Relaxed structures from a DFT study of interstitial Cu inside the layer in free-standing monolayer InSe

They can include metastable forms and reference structures, such as a clean host or a free molecule. Learned potentials proposed many of the starting structures, and made any amorphous part.

A slab (CuIn72Se72, net moment 1 μB), relaxed in r2SCAN+rVV10:
145
Lattice="24.0428 0 0 -12.0214 20.8217 0 0 0 21" pbc="T T F"
Se 4.012 2.314 7.848
Se 8.02 2.315 7.833
Se 12.02 2.314 7.833
Se 16.027 2.315 7.845
Se 0.006 2.365 7.79
Se 20.03 2.362 7.793
Se -2.003 5.789 7.849
Se 2.011 5.803 7.829
Se 6.015 5.785 7.831
Se 10.02 5.783 7.832
Se 14.025 5.785 7.832
Se 18.028 5.804 7.828
Se 12.024 9.25 7.831
Se -4.004 9.259 7.831
Se -0.001 9.259 7.83
Se 4.004 9.256 7.829
Se 8.014 9.25 7.831
Se 16.034 9.255 7.83
Se -6.003 12.722 7.83
Se -2.003 12.724 7.833
Se 1.998 12.722 7.831
Se 5.997 12.708 7.826
Se 10.02 12.722 7.85
Se 14.041 12.707 7.827
Se -8.008 16.192 7.849
Se -4.001 16.19 7.832
Se -0.004 16.19 7.831
Se 4 16.19 7.842
Se 7.971 16.167 7.793
Se 12.065 16.161 7.785
Se -9.97 19.644 7.795
Se 5.965 19.646 7.795
Se -5.986 19.661 7.828
Se -2.001 19.661 7.832
Se 1.984 19.66 7.829
Se 10.019 19.661 8.127
In 8.029 0.004 9.112
In 12.01 0.004 9.112
In 0.205 0.12 9.102
In 19.837 0.116 9.104
In -2.004 3.477 9.108
In 2.02 3.504 9.106
In 6.025 3.478 9.111
In 10.019 3.474 9.112
In 14.012 3.477 9.112
In 18.018 3.506 9.105
In 4.019 6.949 9.11
In 8.019 6.938 9.11
In 12.02 6.938 9.11
In 16.02 6.949 9.111
In -4.012 6.955 9.113
In 0.007 6.955 9.112
In -6.008 10.411 9.11
In -2.002 10.414 9.111
In 2.003 10.411 9.11
In 6.008 10.397 9.109
In 10.019 10.393 9.11
In 14.029 10.396 9.11
In -8.003 13.867 9.111
In -4.003 13.879 9.112
In -0.003 13.878 9.111
In 3.998 13.867 9.11
In 7.99 13.852 9.104
In 12.049 13.852 9.106
In 10.023 17.111 9.096
In -10.014 17.345 9.108
In -2.002 17.349 9.112
In 1.988 17.349 9.11
In 5.998 17.347 9.106
In -5.992 17.35 9.112
In -7.975 20.814 9.106
In 3.972 20.818 9.106
Cu 10.043 19.657 10.501
In 8.028 0.003 11.899
In 12.01 0.002 11.899
In 0.204 0.117 11.9
In 19.834 0.115 11.896
In -2.005 3.476 11.896
In 2.018 3.504 11.899
In 6.025 3.478 11.898
In 10.019 3.473 11.9
In 14.013 3.478 11.899
In 18.019 3.505 11.899
In 4.019 6.949 11.897
In 8.018 6.939 11.898
In 12.019 6.939 11.899
In 16.02 6.949 11.898
In -4.012 6.954 11.898
In 0.008 6.955 11.897
In -6.008 10.412 11.898
In -2.002 10.414 11.898
In 2.003 10.411 11.897
In 6.009 10.398 11.897
In 10.018 10.396 11.896
In 14.029 10.397 11.897
In -8.004 13.869 11.896
In -4.003 13.879 11.899
In -0.002 13.878 11.898
In 3.999 13.868 11.896
In 7.991 13.854 11.896
In 12.048 13.852 11.899
In 10.018 17.116 11.894
In -2.003 17.349 11.9
In 1.99 17.348 11.896
In 6.001 17.345 11.893
In 14.025 17.343 11.896
In -5.993 17.35 11.897
In -7.975 20.813 11.898
In 3.969 20.817 11.899
Se 10.018 19.664 12.874
Se 4.009 2.313 13.159
Se 8.018 2.314 13.178
Se 12.021 2.313 13.177
Se 16.029 2.314 13.161
Se 0.005 2.362 13.211
Se 20.03 2.361 13.21
Se -2.002 5.787 13.16
Se 2.012 5.802 13.178
Se 6.014 5.786 13.176
Se 10.019 5.784 13.178
Se 14.024 5.786 13.176
Se 18.027 5.802 13.18
Se -4.005 9.259 13.178
Se 0 9.259 13.178
Se 4.005 9.256 13.177
Se 8.015 9.252 13.176
Se 12.022 9.252 13.176
Se 16.033 9.255 13.178
Se -6.004 12.723 13.178
Se -2.002 12.724 13.176
Se 2 12.723 13.177
Se 5.999 12.71 13.177
Se 10.018 12.724 13.156
Se 14.039 12.708 13.179
Se -8.012 16.193 13.157
Se -4.002 16.19 13.179
Se -0.001 16.19 13.178
Se 4.005 16.191 13.162
Se 7.976 16.167 13.207
Se 12.057 16.164 13.215
Se -9.972 19.643 13.208
Se 5.967 19.643 13.208
Se -5.989 19.66 13.182
Se -2.002 19.661 13.18
Se 1.987 19.659 13.18

A slab (CuIn72Se72, charge +1), relaxed in HSE06:
145
Lattice="24.2335 0 0 -12.1167 20.9868 0 0 0 21" pbc="T T F"
Se 4.041 2.332 7.85
Se 8.081 2.332 7.831
Se 12.116 2.332 7.83
Se 16.156 2.332 7.847
Se 0.009 2.374 7.808
Se 20.189 2.373 7.805
Se -2.018 5.831 7.845
Se 2.027 5.845 7.826
Se 6.061 5.831 7.83
Se 10.098 5.83 7.829
Se 14.135 5.831 7.828
Se 18.17 5.845 7.824
Se -4.038 9.331 7.827
Se 0 9.331 7.828
Se 4.038 9.329 7.83
Se 8.078 9.326 7.832
Se 12.118 9.326 7.831
Se 16.157 9.329 7.828
Se -6.055 12.826 7.832
Se -2.019 12.827 7.83
Se 2.018 12.826 7.832
Se 6.049 12.813 7.832
Se 14.147 12.814 7.832
Se -4.037 16.322 7.834
Se -0.001 16.322 7.834
Se 8.046 16.296 7.814
Se 12.151 16.296 7.813
Se -10.056 19.805 7.813
Se -6.041 19.818 7.832
Se -2.019 19.819 7.832
Se 2.004 19.818 7.83
Se 6.019 19.805 7.811
Se 10.098 12.825 7.854
Se -8.077 16.324 7.854
Se 4.039 16.323 7.853
Se 10.098 19.82 8.124
In 4.081 -0.001 9.095
In 8.091 0.006 9.091
In 12.106 0.006 9.09
In 16.117 -0.001 9.093
In 0.201 0.116 9.096
In 19.997 0.116 9.095
In -2.019 3.509 9.093
In 2.04 3.535 9.091
In 6.074 3.507 9.09
In 10.099 3.502 9.087
In 14.123 3.506 9.087
In 18.158 3.534 9.088
In -4.046 7.008 9.086
In 0.008 7.009 9.087
In 4.05 7.004 9.087
In 8.082 6.994 9.087
In 12.115 6.994 9.086
In 16.146 7.004 9.085
In -6.057 10.494 9.085
In -2.019 10.497 9.084
In 2.019 10.494 9.086
In 6.057 10.48 9.09
In 10.098 10.477 9.092
In 14.139 10.48 9.089
In -8.07 13.979 9.094
In -4.035 13.99 9.088
In -0.003 13.99 9.088
In 4.032 13.979 9.094
In 8.057 13.957 9.097
In 12.139 13.957 9.097
In 10.098 17.258 9.1
In -10.088 17.484 9.102
In -6.043 17.49 9.095
In -2.019 17.489 9.09
In 2.006 17.49 9.094
In 6.049 17.484 9.101
Cu 10.105 19.82 10.509
In 4.08 -0.001 11.9
In 8.091 0.005 11.891
In 12.106 0.005 11.89
In 16.117 -0.002 11.897
In 0.199 0.115 11.912
In 19.999 0.114 11.91
In -2.019 3.509 11.893
In 2.04 3.534 11.895
In 6.073 3.506 11.889
In 10.098 3.502 11.887
In 14.124 3.506 11.887
In 18.158 3.533 11.893
In -4.045 7.009 11.884
In 0.008 7.009 11.886
In 4.05 7.004 11.887
In 8.082 6.994 11.888
In 12.115 6.994 11.887
In 16.146 7.004 11.885
In -6.057 10.494 11.886
In -2.019 10.498 11.884
In 2.02 10.494 11.887
In 6.057 10.481 11.89
In 10.098 10.477 11.892
In 14.139 10.481 11.889
In -8.07 13.979 11.893
In -4.035 13.99 11.888
In -0.002 13.99 11.888
In 4.032 13.979 11.893
In 8.057 13.957 11.901
In 12.139 13.958 11.902
In 10.099 17.261 11.915
In -10.089 17.484 11.903
In -6.043 17.49 11.894
In -2.019 17.489 11.89
In 2.006 17.489 11.893
In 6.049 17.484 11.901
Se 10.098 19.822 12.893
Se 4.043 2.336 13.137
Se 8.082 2.334 13.146
Se 12.115 2.334 13.145
Se 16.154 2.335 13.134
Se -2.019 5.835 13.131
Se 6.061 5.833 13.145
Se 10.099 5.83 13.144
Se 14.136 5.832 13.143
Se 18.17 5.848 13.148
Se -4.037 9.332 13.142
Se -0.001 9.332 13.143
Se 4.037 9.329 13.146
Se 8.078 9.324 13.147
Se 12.119 9.324 13.147
Se 16.159 9.328 13.144
Se -6.053 12.823 13.146
Se -2.019 12.825 13.143
Se 2.015 12.824 13.146
Se 10.098 12.821 13.141
Se -8.073 16.321 13.14
Se -4.035 16.32 13.148
Se -0.003 16.32 13.148
Se 4.035 16.321 13.14
Se -2.018 19.819 13.148
Se 0.009 2.38 13.186
Se 20.188 2.379 13.185
Se 2.026 5.849 13.15
Se 6.046 12.81 13.156
Se 14.15 12.81 13.156
Se 8.043 16.293 13.191
Se 12.153 16.293 13.195
Se -10.053 19.807 13.191
Se -6.038 19.819 13.156
Se 2.002 19.818 13.155
Se 6.016 19.806 13.189

A slab (CuIn72Se72, net moment 1 μB), relaxed in HSE06:
145
Lattice="24.2335 0 0 -12.1167 20.9868 0 0 0 21" pbc="T T F"
Se -0.019 2.437 7.504
Se -10.016 19.751 7.503
Se 4.04 2.333 7.601
Se 8.085 2.331 7.622
Se 12.122 2.331 7.643
Se 16.155 2.335 7.643
Se 6.061 5.836 7.623
Se 10.101 5.831 7.637
Se -2.034 5.852 7.633
Se 2.027 5.866 7.611
Se -4.042 9.333 7.646
Se 0 9.344 7.633
Se 4.046 9.344 7.633
Se 8.08 9.331 7.642
Se 12.118 9.327 7.649
Se -6.055 12.819 7.645
Se -2.015 12.828 7.644
Se 2.027 12.834 7.645
Se 6.065 12.837 7.647
Se 10.099 12.822 7.64
Se 14.136 12.822 7.648
Se -8.065 16.299 7.63
Se -4.024 16.315 7.632
Se 0.012 16.325 7.645
Se 4.05 16.329 7.65
Se -6.022 19.809 7.61
Se -2.002 19.819 7.633
Se 2.034 19.821 7.648
Se 20.19 2.322 7.708
Se 14.137 5.83 7.65
Se 18.173 5.83 7.651
Se 16.155 9.326 7.653
Se 8.089 16.339 7.706
Se 12.107 16.323 7.704
Se 6.079 19.822 7.708
Se 10.187 19.871 7.652
In 2.003 3.512 8.825
In -8.073 20.965 8.824
In 8.091 -0.001 8.879
In 12.123 -0.001 8.896
In 16.145 0.018 8.916
In 20.205 0.005 8.932
In 0.294 0.17 8.899
In -1.984 3.52 8.884
In 6.056 3.496 8.864
In 10.095 3.497 8.888
In 14.134 3.498 8.902
In 18.152 3.51 8.919
In -4.043 7.005 8.904
In 0.001 7.007 8.877
In 4.045 7.007 8.88
In 8.076 6.993 8.887
In 12.114 6.994 8.9
In 16.154 6.996 8.907
In -6.057 10.494 8.906
In -2.019 10.497 8.897
In 2.023 10.498 8.891
In 6.061 10.499 8.896
In 10.097 10.49 8.9
In 14.136 10.491 8.906
In -8.071 13.982 8.901
In -4.036 13.99 8.896
In 0.004 13.993 8.899
In 4.043 13.996 8.905
In 8.088 13.972 8.914
In 12.116 13.964 8.915
In -10.06 17.507 8.881
In -6.047 17.483 8.875
In -2.013 17.489 8.891
In 2.026 17.49 8.905
In 6.045 17.48 8.947
In 10.108 17.492 8.931
Cu 10.272 19.919 10.135
In 1.992 3.46 11.627
In -8.124 20.984 11.625
In 8.063 -0.001 11.677
In 12.11 -0.002 11.696
In 16.149 0.012 11.709
In -1.997 3.496 11.681
In 6.048 3.493 11.662
In 10.088 3.496 11.687
In 14.133 3.498 11.703
In 18.165 3.492 11.712
In -4.039 6.994 11.702
In 0.001 6.993 11.677
In 4.03 6.984 11.678
In 8.071 6.989 11.687
In 12.113 6.994 11.698
In 16.158 6.994 11.707
In -6.057 10.494 11.704
In -2.019 10.491 11.697
In 2.018 10.489 11.691
In 6.053 10.489 11.695
In 10.095 10.491 11.701
In 14.135 10.497 11.706
In -8.079 13.992 11.699
In -4.041 13.993 11.696
In -0.002 13.99 11.698
In 4.037 13.99 11.705
In 8.084 13.98 11.708
In 12.106 13.986 11.708
In -10.088 17.51 11.677
In -6.061 17.492 11.675
In -2.024 17.49 11.69
In 2.017 17.488 11.705
In 6.043 17.481 11.736
In 10.098 17.656 11.861
In 8.223 20.906 11.861
In 11.941 20.886 11.884
Se -0.004 2.32 12.947
Se 4.018 2.32 12.888
Se 8.062 2.331 12.93
Se 12.108 2.332 12.946
Se 20.212 2.334 12.929
Se -2.014 5.827 12.939
Se 2.011 5.797 12.908
Se 6.05 5.817 12.93
Se 10.09 5.826 12.944
Se 0.001 9.32 12.943
Se 4.034 9.315 12.941
Se 8.073 9.32 12.945
Se -2.022 12.825 12.949
Se 2.016 12.819 12.949
Se -8.078 16.33 12.936
Se -4.046 16.329 12.941
Se -0.007 16.324 12.949
Se 8.08 16.314 12.946
Se 12.127 16.338 12.926
Se -10.11 19.824 12.943
Se -6.091 19.831 12.906
Se -2.033 19.823 12.94
Se 6.052 19.828 12.946
Se 16.148 2.336 12.973
Se 14.132 5.83 12.955
Se 18.178 5.827 12.962
Se -4.037 9.327 12.955
Se 12.115 9.325 12.954
Se 16.155 9.328 12.957
Se -6.059 12.828 12.954
Se 6.056 12.82 12.954
Se 10.097 12.817 12.97
Se 14.134 12.831 12.959
Se 4.023 16.314 12.976
Se 2.013 19.822 12.955
Se 9.967 19.746 13.497

A slab (CuIn72Se72, net moment 1 μB), relaxed in HSE06:
145
Lattice="24.2335 0 0 -12.1167 20.9868 0 0 0 21" pbc="T T F"
Se 8.082 2.333 7.842
Se 12.114 2.333 7.842
Se 0.01 2.384 7.808
Se 20.187 2.383 7.807
Se 6.062 5.832 7.842
Se 10.098 5.83 7.842
Se 14.134 5.832 7.842
Se 18.169 5.849 7.837
Se 2.027 5.85 7.837
Se -4.037 9.333 7.842
Se -0.001 9.333 7.842
Se 4.037 9.329 7.841
Se 8.078 9.324 7.842
Se 12.118 9.324 7.842
Se 16.159 9.329 7.841
Se -6.052 12.824 7.842
Se -2.019 12.825 7.843
Se 2.014 12.824 7.842
Se 6.045 12.809 7.837
Se 14.15 12.809 7.837
Se -4.034 16.319 7.842
Se -0.004 16.319 7.842
Se 8.038 16.289 7.808
Se 12.158 16.289 7.807
Se -10.048 19.802 7.808
Se -6.037 19.817 7.836
Se -2.019 19.818 7.841
Se 1.999 19.817 7.837
Se 6.01 19.802 7.808
Se 4.043 2.334 7.857
Se 16.154 2.333 7.857
Se -2.019 5.837 7.855
Se 10.098 12.821 7.856
Se -8.071 16.319 7.856
Se 4.033 16.319 7.856
Se 10.098 19.821 8.12
In 8.091 0.004 9.099
In 12.105 0.004 9.099
In 0.202 0.116 9.088
In 19.994 0.116 9.089
In -2.019 3.51 9.098
In 2.038 3.536 9.096
In 6.073 3.506 9.099
In 10.098 3.501 9.098
In 14.124 3.505 9.099
In 18.159 3.535 9.096
In -4.046 7.009 9.099
In 0.008 7.01 9.099
In 4.05 7.004 9.099
In 8.082 6.994 9.099
In 12.114 6.994 9.099
In 16.146 7.004 9.099
In -6.057 10.494 9.099
In -2.019 10.497 9.099
In 2.019 10.494 9.099
In 6.057 10.48 9.099
In 10.098 10.478 9.099
In 14.139 10.48 9.099
In -8.069 13.978 9.1
In -4.035 13.989 9.099
In -0.003 13.989 9.1
In 4.031 13.978 9.1
In 8.055 13.957 9.096
In 12.14 13.957 9.096
In 10.098 17.256 9.089
In -10.086 17.483 9.098
In -6.042 17.488 9.099
In -2.019 17.488 9.099
In 2.005 17.488 9.099
In 6.048 17.482 9.098
In -8.036 20.984 9.096
In 3.999 20.983 9.096
Cu 10.104 19.82 10.5
In 8.091 0.004 11.9
In 12.105 0.005 11.9
In 0.202 0.116 11.91
In 19.994 0.116 11.91
In -2.019 3.51 11.901
In 2.039 3.535 11.903
In 6.073 3.506 11.9
In 10.098 3.501 11.901
In 14.123 3.505 11.9
In 18.158 3.535 11.903
In -4.046 7.009 11.9
In 0.008 7.01 11.9
In 4.05 7.004 11.901
In 8.082 6.994 11.901
In 12.114 6.994 11.901
In 16.146 7.004 11.9
In -6.057 10.494 11.901
In -2.019 10.497 11.901
In 2.019 10.494 11.901
In 6.056 10.48 11.901
In 10.098 10.477 11.9
In 14.139 10.48 11.901
In -8.069 13.978 11.9
In -4.035 13.989 11.901
In -0.003 13.989 11.901
In 4.031 13.978 11.901
In 8.055 13.956 11.903
In 12.141 13.958 11.904
In 10.099 17.256 11.911
In -10.087 17.483 11.901
In -6.042 17.488 11.9
In -2.019 17.488 11.901
In 2.004 17.488 11.9
In 6.048 17.483 11.901
In -8.036 20.984 11.903
In 3.999 20.983 11.903
Se 10.098 19.821 12.879
Se 4.043 2.334 13.143
Se 16.153 2.334 13.143
Se -2.019 5.836 13.143
Se 10.098 12.821 13.143
Se -8.071 16.32 13.143
Se 4.033 16.319 13.144
Se 8.082 2.333 13.157
Se 12.114 2.333 13.157
Se 0.009 2.384 13.191
Se 20.187 2.383 13.192
Se 6.062 5.832 13.158
Se 10.098 5.829 13.157
Se 14.134 5.832 13.157
Se 18.169 5.849 13.163
Se 2.027 5.85 13.163
Se -4.037 9.333 13.158
Se -0.001 9.333 13.158
Se 4.037 9.329 13.159
Se 8.078 9.324 13.158
Se 12.118 9.324 13.158
Se 16.159 9.329 13.159
Se -6.052 12.823 13.158
Se -2.019 12.825 13.157
Se 2.014 12.824 13.158
Se 6.045 12.809 13.163
Se 14.151 12.809 13.163
Se -4.034 16.319 13.158
Se -0.004 16.319 13.158
Se 8.038 16.29 13.19
Se 12.158 16.29 13.193
Se -10.047 19.803 13.191
Se -6.037 19.817 13.163
Se -2.019 19.818 13.158
Se 1.999 19.817 13.162
Se 6.01 19.802 13.192

A slab (CuIn72Se72, charge -1), relaxed in r2SCAN+rVV10:
145
Lattice="24.0428 0 0 -12.0214 20.8217 0 0 0 21" pbc="T T F"
Se 9.78 19.528 7.511
Se 16.018 2.319 7.941
Se 5.985 12.691 7.949
Se 10.017 12.713 7.941
Se 7.97 16.143 7.909
Se 3.958 16.166 7.928
Se 1.962 19.66 7.95
Se 5.943 19.653 7.909
Se 0.005 2.312 7.98
Se 7.99 2.308 8.031
Se 12.005 2.315 7.982
Se 20.056 2.313 7.978
Se 1.992 5.726 8.045
Se -1.991 5.769 8.029
Se 5.993 5.766 8.031
Se 10.006 5.777 7.995
Se 14.021 5.786 7.969
Se 18.037 5.782 7.964
Se -4.008 9.248 7.981
Se -0.006 9.227 8.012
Se 3.991 9.218 8.008
Se 8.007 9.239 7.982
Se 12.021 9.25 7.969
Se 16.029 9.254 7.973
Se -6.017 12.727 7.981
Se -2.018 12.716 7.987
Se 1.981 12.7 7.978
Se 14.026 12.73 7.963
Se -8.02 16.213 8.028
Se -4.033 16.203 8.011
Se -0.032 16.187 7.978
Se 12.031 16.213 7.978
Se -10.014 19.67 7.977
Se -6.065 19.684 8.044
Se -2.043 19.669 8.008
Se 3.973 2.294 8.149
In 11.769 20.673 8.975
In 9.968 17.432 9.115
In 8.058 20.738 9.114
In 14.026 3.467 9.238
In 18.036 3.454 9.226
In 12.018 6.939 9.25
In 16.035 6.935 9.24
In 10.015 10.414 9.237
In 14.023 10.42 9.24
In 3.994 13.868 9.227
In 7.998 13.859 9.207
In 12.009 13.892 9.225
In 1.985 17.347 9.227
In 5.98 17.334 9.166
In 3.98 20.819 9.207
In -1.978 3.432 9.297
In 6.003 3.466 9.34
In 10.006 3.464 9.276
In 0.018 6.913 9.308
In 3.972 6.904 9.302
In 8.002 6.934 9.276
In 20.037 6.931 9.261
In -6.009 10.412 9.251
In -2.009 10.401 9.264
In 1.994 10.395 9.273
In 5.997 10.394 9.251
In -4.018 13.882 9.264
In -0.013 13.874 9.254
In 16.021 13.887 9.26
In -10.037 17.393 9.295
In -6.026 17.381 9.307
In -2.022 17.352 9.272
In -4.056 20.81 9.302
In -0.021 20.819 9.252
In 1.946 3.398 9.435
In -8.104 20.808 9.433
Cu 10.792 20.102 11.199
In 1.038 0.601 11.631
In 6.005 17.349 11.948
In 10.018 17.415 11.941
In 8.072 20.789 11.94
In 12.047 0.001 12.034
In 16.034 0.007 11.986
In 14.042 3.47 12.022
In 18.051 3.465 12.006
In -3.998 6.939 12.042
In 12.029 6.945 12.033
In 16.041 6.937 12.025
In -6.006 10.414 12.035
In -2.007 10.415 12.048
In 6.024 10.433 12.033
In 10.026 10.426 12.022
In 14.028 10.423 12.025
In -8.012 13.891 12.042
In -4.006 13.877 12.047
In 0.002 13.882 12.038
In 4.013 13.887 12.013
In 8.022 13.882 11.985
In 12.026 13.899 12.005
In 2.011 17.354 12.013
In -1.911 3.431 12.084
In 6.034 3.484 12.117
In 10.03 3.471 12.059
In 0.014 6.952 12.098
In 4.017 6.974 12.089
In 8.021 6.951 12.059
In 2.006 10.419 12.057
In -5.994 17.358 12.097
In -1.996 17.35 12.057
In -10.008 17.452 12.083
In -3.974 20.815 12.089
In 2.002 3.606 12.22
In -7.9 20.753 12.218
Se 20.043 2.27 13.237
Se 8.022 16.211 13.206
Se 11.987 16.221 13.237
Se 6.03 19.665 13.206
Se 12.049 2.314 13.312
Se 16.044 2.307 13.286
Se -2.014 5.789 13.324
Se 10.034 5.794 13.324
Se 14.034 5.784 13.3
Se 18.034 5.772 13.302
Se -4.013 9.257 13.319
Se -0.006 9.289 13.341
Se 4.032 9.305 13.335
Se 8.029 9.278 13.312
Se 12.026 9.263 13.3
Se 16.027 9.253 13.299
Se -6.012 12.719 13.318
Se -1.998 12.728 13.321
Se 2.015 12.744 13.31
Se 10.02 12.741 13.285
Se 14.015 12.732 13.302
Se 6.024 12.751 13.293
Se -8.016 16.184 13.323
Se -3.98 16.173 13.341
Se 0.022 16.195 13.31
Se 4.023 16.204 13.274
Se -1.948 19.661 13.335
Se 2.033 19.663 13.292
Se 10.026 19.669 13.32
Se 4.044 2.335 13.385
Se 8.055 2.314 13.365
Se 6.031 5.819 13.365
Se 0.024 2.412 13.489
Se 2.034 5.937 13.47
Se -9.923 19.637 13.487
Se -5.865 19.616 13.468

A slab (CuIn72Se72, charge -1), relaxed in r2SCAN+rVV10:
145
Lattice="24.0428 0 0 -12.0214 20.8217 0 0 0 21" pbc="T T F"
Se 0.084 2.363 7.688
Se 19.962 2.362 7.689
Se 10.022 19.575 7.687
Se 8.025 2.317 7.849
Se 12.021 2.317 7.849
Se -1.999 5.764 7.819
Se 4.015 9.262 7.849
Se 16.03 9.262 7.849
Se 6.013 12.723 7.85
Se 14.032 12.723 7.849
Se -10.034 19.68 7.82
Se 6.036 19.68 7.819
Se 4.036 2.303 7.854
Se 16.01 2.304 7.853
Se 2.009 5.814 7.852
Se 6.015 5.787 7.855
Se 10.023 5.787 7.858
Se 14.03 5.787 7.855
Se 18.036 5.814 7.852
Se -3.999 9.247 7.868
Se 0.001 9.247 7.868
Se 8.019 9.258 7.858
Se 12.027 9.258 7.858
Se -6.004 12.729 7.854
Se -1.999 12.727 7.857
Se 2.007 12.729 7.854
Se 10.023 12.728 7.856
Se -8.018 16.207 7.87
Se -4.003 16.199 7.858
Se 0.006 16.198 7.858
Se 4.02 16.207 7.869
Se 7.996 16.183 7.853
Se 12.05 16.184 7.854
Se -6.018 19.671 7.87
Se -1.999 19.666 7.854
Se 2.02 19.67 7.869
In 20.169 0.077 9.049
In 23.918 0.078 9.049
In 22.044 3.325 9.05
In 8.014 0.003 9.126
In 12.031 0.003 9.126
In 2.005 3.472 9.085
In 6.019 3.468 9.129
In 10.023 3.469 9.13
In 14.027 3.468 9.129
In 18.04 3.472 9.085
In -3.963 6.909 9.131
In -0.034 6.909 9.131
In 4.009 6.949 9.129
In 8.016 6.942 9.13
In 12.029 6.942 9.13
In 16.037 6.949 9.128
In -6.003 10.41 9.126
In -1.999 10.41 9.134
In 2.006 10.41 9.126
In 6.012 10.416 9.131
In 10.023 10.418 9.13
In 14.034 10.416 9.13
In -8.012 13.889 9.126
In -4.002 13.884 9.131
In 0.005 13.884 9.131
In 4.014 13.889 9.126
In 8.013 13.884 9.13
In 12.033 13.884 9.13
In -10.024 17.407 9.133
In -6.009 17.357 9.136
In -1.999 17.355 9.131
In 2.012 17.357 9.135
In 6.027 17.406 9.132
In 10.023 17.357 9.085
In -8.061 20.808 9.133
In 4.063 20.809 9.132
Cu 22.043 1.157 10.588
In 8.023 0.004 11.909
In 12.023 0.004 11.908
In 1.99 3.463 11.87
In 6.011 3.468 11.911
In 10.023 3.471 11.915
In 14.034 3.469 11.911
In 18.055 3.463 11.87
In -1.998 3.608 11.871
In -3.973 6.943 11.923
In -0.024 6.943 11.923
In 4.005 6.942 11.911
In 8.015 6.942 11.914
In 12.03 6.942 11.914
In 16.04 6.942 11.91
In -6.008 10.417 11.908
In -1.999 10.416 11.919
In 2.011 10.417 11.908
In 6.013 10.415 11.915
In 10.023 10.418 11.915
In 14.032 10.415 11.915
In -8.008 13.88 11.909
In -4.002 13.884 11.916
In 0.005 13.884 11.916
In 4.011 13.88 11.909
In 8.017 13.891 11.912
In 12.028 13.891 11.912
In -9.999 17.381 11.926
In -6.004 17.353 11.92
In -1.999 17.355 11.916
In 2.007 17.354 11.919
In 6.002 17.381 11.925
In 10.023 17.376 11.871
In -11.894 20.755 11.87
In -8.025 20.799 11.926
In 4.028 20.8 11.924
In 7.899 20.756 11.871
Se -0.009 2.307 13.113
Se 20.055 2.308 13.113
Se 10.023 19.685 13.112
Se 4.001 2.317 13.164
Se 8.019 2.317 13.19
Se 12.026 2.317 13.189
Se 16.044 2.317 13.164
Se 2.003 5.777 13.164
Se 6.013 5.785 13.187
Se 10.023 5.788 13.188
Se 14.032 5.786 13.187
Se 18.042 5.777 13.164
Se -4.011 9.27 13.186
Se 0.014 9.271 13.187
Se 4.012 9.257 13.189
Se 8.02 9.257 13.188
Se 12.026 9.257 13.188
Se 16.034 9.257 13.189
Se -6.006 12.727 13.188
Se -1.999 12.732 13.193
Se 2.009 12.727 13.189
Se 6.015 12.727 13.19
Se 10.023 12.73 13.188
Se 14.03 12.727 13.19
Se -8.002 16.183 13.188
Se -3.998 16.195 13.194
Se 0.001 16.195 13.194
Se 4.005 16.183 13.187
Se 8.025 16.207 13.165
Se 12.02 16.207 13.165
Se -5.989 19.669 13.187
Se -1.998 19.669 13.189
Se 1.992 19.669 13.187
Se -1.999 5.887 13.306
Se -9.923 19.616 13.313
Se 5.927 19.617 13.31
